Relaxed structures from a DFT study of amorphous Cu65P35; melt-quenched

They can include metastable forms, forms that only their symmetry keeps from distorting, and reference structures, such as a clean host or a free molecule. Many lattices were held, and may come from another functional. Learned potentials proposed many of the starting structures, and made any amorphous part.

A cell of the glass (91 Cu and 49 P atoms), relaxed in PBEsol with its volume free:
140
Lattice="12.4297 0 0 0 12.4297 0 0 0 12.4297" pbc="T T T"
Cu 0.504 9.628 0.196
P 4.766 9.645 0.156
Cu 2.806 10.724 0.188
Cu 9.346 5.598 0.527
Cu 5.87 7.471 0.847
Cu 7.383 2.617 1.022
P 11.961 2.89 0.988
Cu 11.919 5.271 0.968
P 6.956 0.325 1.141
P 4.079 2.464 1.135
Cu 1.523 6.846 1.052
P 10.15 7.714 1.242
P 10.21 0.105 1.399
Cu 6.754 5.04 1.355
P 3.811 6.108 1.389
Cu 4.802 11.741 1.436
Cu 9.822 2.308 1.573
Cu 1.145 1.525 1.682
Cu 6.096 9.659 1.937
Cu 8.629 9.256 2.021
Cu 11.891 11.161 2.021
P 3.128 4.133 2.068
P 8.453 11.462 2.108
P 2.501 12.247 2.064
P 1.525 10.267 2.165
P 8.707 4.099 2.299
Cu 0.929 3.983 2.418
Cu 5.634 1.541 2.509
P 7.063 7.796 2.839
Cu 10.283 5.681 2.874
P 0.195 6.477 2.9
Cu 11.446 1.185 3.045
Cu 5.304 6.35 3.086
Cu 2.655 6.949 3.234
Cu 6.769 3.549 3.543
Cu 10.712 8.05 3.463
P 4.889 10.587 3.585
Cu 7.832 5.825 3.681
Cu 3.913 0.234 3.789
Cu 2.826 9.743 3.914
Cu 9.317 2.727 4.023
P 11.494 10.052 3.962
Cu 0.74 8.414 4.235
Cu 7.012 9.696 4.215
Cu 2.6 4.122 4.303
P 8.395 11.694 4.294
Cu 0.208 2.841 4.463
P 0.448 5.034 4.567
P 5.682 1.872 4.736
Cu 6.191 12.097 4.755
P 9.666 6.586 4.895
Cu 10.571 11.972 4.933
P 0.155 0.677 4.992
P 3.514 2.181 5.07
P 5.971 5.105 5.06
Cu 10.74 4.433 5.233
Cu 4.044 6.181 5.196
Cu 9.347 9.776 5.2
Cu 6.406 7.386 5.283
P 2.832 7.971 5.252
Cu 0.519 10.597 5.644
Cu 2.277 0.331 5.699
Cu 8.142 1.111 5.665
Cu 4.108 10.941 5.735
Cu 10.766 1.826 5.85
Cu 11.228 8.278 5.972
Cu 6.76 3.238 6.282
Cu 8.003 5.55 6.291
Cu 1.777 5.875 6.292
P 9.088 3.202 6.38
P 7.356 9.078 6.422
Cu 4.022 4.137 6.491
Cu 0.647 2.196 6.936
Cu 1.268 8.445 6.856
Cu 10.266 6.188 6.979
P 5.942 10.627 7.05
P 2.259 10.886 7.056
P 11.068 10.289 7.225
Cu 11.875 0.025 7.258
Cu 5.596 5.834 7.266
Cu 9.455 11.931 7.321
Cu 3.24 2.009 7.374
Cu 3.662 7.568 7.355
Cu 12.162 4.442 7.502
P 12.342 6.764 7.528
P 2.016 3.991 7.613
P 7.286 12.343 7.57
Cu 9.202 9.072 7.652
Cu 5.818 1.564 7.959
Cu 7.155 7.581 8.097
Cu 10.344 2.474 8.232
P 5.453 3.732 8.339
Cu 1.696 0.163 8.445
Cu 7.87 3.534 8.487
P 2.718 9.345 8.501
P 8.696 5.959 8.576
Cu 5.096 9.218 8.797
P 3.896 0.492 8.852
P 12.337 1.497 9.088
P 4.902 6.956 9.159
Cu 5.709 11.614 9.185
Cu 10.931 6.083 9.303
Cu 0.469 8.064 9.303
P 10.911 9.286 9.276
Cu 6.597 5.414 9.626
Cu 12.229 11.416 9.555
Cu 8.238 12.198 9.66
P 2.212 4.269 9.783
Cu 9.049 7.917 9.863
Cu 10.481 0.706 10.098
Cu 2.297 1.987 10.095
P 8.765 2.225 10.129
Cu 0.002 3.551 10.084
Cu 3.03 6.361 10.212
Cu 4.373 3.672 10.376
Cu 1.748 9.935 10.422
Cu 8.92 4.687 10.534
P 10.011 10.899 10.533
Cu 0.669 5.854 10.578
Cu 6.55 7.881 10.591
P 4.54 1.134 10.84
Cu 6.583 2.222 10.785
P 5.873 10.063 10.8
Cu 8.047 10.043 11.078
P 11.08 5.048 11.303
P 1.249 11.904 11.331
P 1.494 7.85 11.382
Cu 6.437 12.191 11.479
Cu 10.448 2.849 11.59
Cu 0.296 1.553 11.665
Cu 5.021 5.727 11.729
P 7.371 6.033 11.771
Cu 8.741 0.944 12.063
Cu 11.79 7.409 12.113
Cu 11.479 11.729 12.086
Cu 3.559 7.78 12.255
Cu 8.334 7.94 12.332
Cu 10.306 9.508 12.332
Cu 2.877 0.858 12.365
P 5.546 3.564 12.366

A cell of the glass (91 Cu and 49 P atoms), relaxed in PBEsol with its volume free:
140
Lattice="12.3985 0 0 0 12.3985 0 0 0 12.3985" pbc="T T T"
Cu 8.371 11.846 0.019
Cu 1.909 2.363 0.145
Cu 2.738 8.505 0.291
P 1.119 10.114 0.256
Cu 0.277 7.724 0.375
P 4.267 4.431 0.466
Cu 3.185 10.95 0.768
Cu 10.704 4.41 0.86
Cu 4.405 2.258 1.105
Cu 7.879 7.754 1.313
Cu 7.379 1.694 1.427
Cu 3.875 6.507 1.406
P 2.621 0.652 1.509
Cu 6.106 5.413 1.541
Cu 10.516 7.04 1.471
Cu 0.327 0.963 1.606
Cu 7.305 10.203 1.6
P 5.262 11.247 1.557
P 0.496 3.341 1.706
P 11.908 9.868 1.75
P 9.015 3.261 1.887
Cu 10.743 11.86 1.963
P 1.849 7.32 2.074
Cu 0.186 5.66 2.178
P 8.519 12.134 2.268
P 5.535 0.81 2.574
Cu 11.001 2.51 2.608
P 5.692 7.528 2.576
Cu 1.745 9.702 2.705
Cu 4.141 4.175 2.808
P 7.915 4.924 2.779
Cu 12.312 8.079 3.04
P 8.999 6.83 3.103
Cu 5.375 9.748 3.229
P 1.984 3.589 3.252
Cu 3.54 1.706 3.398
Cu 3.542 8.096 3.438
Cu 1.827 12.084 3.516
Cu 2.281 5.832 3.7
P 12.004 0.497 3.757
Cu 7.489 8.435 3.795
Cu 7.431 1.047 3.914
Cu 7.501 10.962 3.937
Cu 10.965 6.308 3.994
Cu 12.022 10.603 4.072
Cu 6.31 4.474 4.227
P 3.343 10.376 4.157
Cu 9.78 12.235 4.245
Cu 8.745 3.279 4.273
Cu 4.9 12.107 4.477
Cu 0.345 4.396 4.625
P 5.712 6.743 4.649
Cu 1.36 2.034 4.718
P 4.718 2.984 4.908
Cu 11.182 2.186 5.067
P 10.572 4.391 5.071
P 11.44 8.585 5.072
Cu 4.162 5.193 5.229
Cu 0.551 6.965 5.29
Cu 9.295 7.711 5.428
P 9.011 1.498 5.707
P 7.967 9.681 5.68
Cu 0.507 0.073 5.848
Cu 6.824 2.538 5.794
Cu 3.917 7.546 5.944
P 2.004 5.468 6.065
P 2.75 9.546 6.124
Cu 10.216 10.207 6.144
Cu 6.472 8.108 6.234
Cu 8.241 11.845 6.268
Cu 0.501 9.909 6.533
P 4.342 0.361 6.562
P 2.361 1.344 6.614
Cu 6.606 5.27 6.626
Cu 3.149 3.474 6.662
P 10.588 5.128 7.124
P 8.66 6.202 7.062
Cu 11.219 7.95 7.249
Cu 1.779 7.8 7.271
Cu 6.457 10.286 7.336
P 4.178 10.736 7.325
Cu 10.847 1.411 7.449
P 11.582 11.582 7.526
Cu 0.233 5.888 7.673
Cu 8.281 1.718 7.849
Cu 3.547 5.75 7.779
Cu 8.394 8.392 7.84
P 6.469 3.319 7.894
P 5.438 7.062 7.939
Cu 0.804 0.817 8.191
Cu 5.764 1.111 8.151
P 10.315 3.385 8.398
P 7.622 11.983 8.5
Cu 9.646 10.831 8.577
P 4.461 3.804 8.699
Cu 2.658 2.287 8.767
Cu 7.334 6.183 8.998
Cu 0.715 10.922 9.115
Cu 8.265 3.779 9.166
P 10.184 8.7 9.176
P 1.862 6.601 9.259
P 3.169 10.715 9.285
Cu 6.173 8.677 9.363
Cu 5.559 11.231 9.409
Cu 12.178 7.606 9.538
Cu 12.133 2.712 9.57
Cu 11.289 0.225 9.659
Cu 4.004 7.235 9.748
Cu 1.949 8.848 9.663
P 2.258 0.218 9.873
Cu 0.32 5.169 10.062
Cu 8.863 0.605 10.162
Cu 7.791 10.525 10.287
P 5.32 1.047 10.43
Cu 8.369 8.011 10.39
Cu 5.281 5.106 10.473
P 1.649 3.343 10.566
Cu 10.349 4.317 10.552
P 12.372 9.572 10.821
Cu 4.008 2.964 10.863
P 7.599 4.85 10.949
Cu 4.21 9.627 10.904
P 10.561 1.876 11.134
Cu 2.859 5.351 11.11
Cu 10.352 10.787 11.093
Cu 10.549 8.257 11.55
P 7.16 1.229 11.579
Cu 6.719 6.7 11.74
Cu 3.581 0.62 11.77
P 11.396 6.061 11.77
P 4.676 7.635 11.833
Cu 5.749 11.51 11.808
Cu 8.714 3.032 11.946
Cu 6.468 9.098 11.859
Cu 1.191 12.314 11.871
Cu 9.132 6.103 12.004
Cu 6.252 3.406 12.199
P 11.337 0.167 12.26
P 8.673 9.486 12.251
Cu 0.747 4.637 12.355

A cell of the glass (91 Cu and 49 P atoms), relaxed in PBEsol with its volume free:
140
Lattice="12.3749 0 0 0 12.3749 0 0 0 12.3749" pbc="T T T"
Cu 11.649 3.144 0.034
Cu 2.98 3.114 0.102
P 2.875 10.284 0.093
Cu 7.008 6.93 0.21
Cu 10.602 11.25 0.181
P 4.715 1.397 0.304
Cu 4.875 5.276 0.315
P 4.838 7.603 0.327
P 8.929 8.213 0.53
Cu 0.203 0.501 0.933
Cu 11.522 8.881 0.92
Cu 6.52 12.088 0.936
Cu 9.379 5.537 1.085
Cu 7.063 4.507 1.203
P 8.828 3.114 1.343
Cu 6.799 9.132 1.419
P 8.827 12.109 1.426
Cu 0.643 7.128 1.723
Cu 4.477 10.354 1.729
Cu 4.817 3.158 1.851
Cu 1.968 11.128 2.036
P 1.824 3.359 2.123
Cu 9.382 9.92 2.065
P 11.952 10.884 2.1
P 12.291 2.286 2.241
Cu 10.7 3.851 2.449
P 4.226 8.08 2.376
Cu 4.659 0.543 2.494
Cu 10.002 7.532 2.482
Cu 7.679 6.588 2.612
Cu 9.381 1.455 2.814
Cu 7.104 2.553 2.762
P 0.961 5.225 2.85
Cu 5.446 5.409 2.761
P 0.706 9.072 2.879
P 6.19 11.058 3.042
Cu 2.715 6.614 3.087
Cu 0.415 0.31 3.461
P 9.608 5.506 3.552
P 5.899 7.464 3.626
Cu 2.852 9.379 3.638
Cu 3.051 2.231 3.672
Cu 8.352 11.559 3.712
P 2.694 0.015 3.777
Cu 7.332 9.222 3.915
P 4.482 3.888 4.073
Cu 10.868 10.978 4.103
P 9.626 9.062 4.21
Cu 11.318 2.18 4.305
Cu 7.595 4.76 4.359
Cu 6.324 0.522 4.503
Cu 2.235 4.572 4.623
Cu 11.794 4.822 4.569
P 6.255 2.8 4.811
P 9.773 0.505 4.886
Cu 8.655 2.546 4.927
Cu 10.581 7.035 4.977
Cu 12.296 8.953 5.007
Cu 5.23 10.443 5.011
Cu 4.709 5.961 5.094
Cu 2.515 7.115 5.543
Cu 1.88 10.947 5.484
Cu 4.027 0.188 5.642
Cu 1.685 1.141 5.616
P 0.324 6.746 5.729
Cu 5.865 8.038 5.822
Cu 8.432 7.99 5.762
P 3.556 9.097 5.769
Cu 11.819 0.042 5.852
P 11.368 3.238 6.281
Cu 10.13 9.932 6.289
Cu 8.136 0.206 6.403
P 7.386 6.089 6.384
Cu 7.452 10.09 6.455
Cu 7.233 3.738 6.666
Cu 5.654 1.787 6.772
P 2.394 3.953 6.796
P 12.306 10.426 6.777
P 5.968 11.828 6.843
P 3.399 2.046 6.949
P 3.547 5.774 7.089
Cu 1.733 9.032 7.1
P 0.167 1.669 7.241
P 9.363 2.895 7.163
Cu 11.724 5.32 7.278
Cu 9.443 6.495 7.39
Cu 11.618 7.954 7.39
Cu 5.01 9.748 7.427
Cu 5.614 6.143 7.76
Cu 1.464 6.668 7.958
Cu 7.34 7.927 8.023
P 9.027 9.715 8.216
P 2.742 11.724 8.287
P 9.199 1.06 8.371
P 9.828 4.579 8.451
Cu 11.315 0.256 8.616
P 1.122 4.489 8.646
Cu 6.935 0.542 8.691
P 6.197 2.968 8.68
Cu 7.553 5.005 8.793
Cu 0.64 10.389 8.916
P 3.026 1.412 9.024
P 9.987 7.93 9.105
Cu 6.992 10.097 9.126
Cu 4.894 11.592 9.132
Cu 0.779 2.293 9.307
Cu 3.729 6.658 9.301
P 2.016 8.485 9.328
P 5.265 8.474 9.259
Cu 11.536 4.294 9.876
Cu 5.118 4.571 9.861
Cu 12.198 8.187 9.86
Cu 9.219 11.272 9.857
Cu 7.846 2.293 10.096
Cu 6.438 6.816 10.12
Cu 1.05 0.081 10.17
Cu 4.959 1.648 10.215
Cu 2.754 10.66 10.263
P 11.449 11.025 10.404
Cu 9.198 4.374 10.599
Cu 1.695 6.643 10.74
P 6.705 11.59 10.778
Cu 1.294 4.12 10.981
Cu 9.048 6.818 11.004
P 3.311 5.092 11.103
Cu 3.552 8.487 11.073
Cu 11.162 0.938 11.152
Cu 10.286 9.05 11.163
P 7.128 5.028 11.266
Cu 5.976 9.307 11.391
P 1.058 1.91 11.602
Cu 8.407 0.418 11.679
P 9.447 2.394 11.725
Cu 4.65 11.569 11.724
Cu 5.922 3.124 11.87
P 11.016 5.35 11.881
P 12.259 7.164 11.957
Cu 8.232 10.315 12.099
Cu 0.683 10.813 12.117
Cu 2.588 0.371 12.278
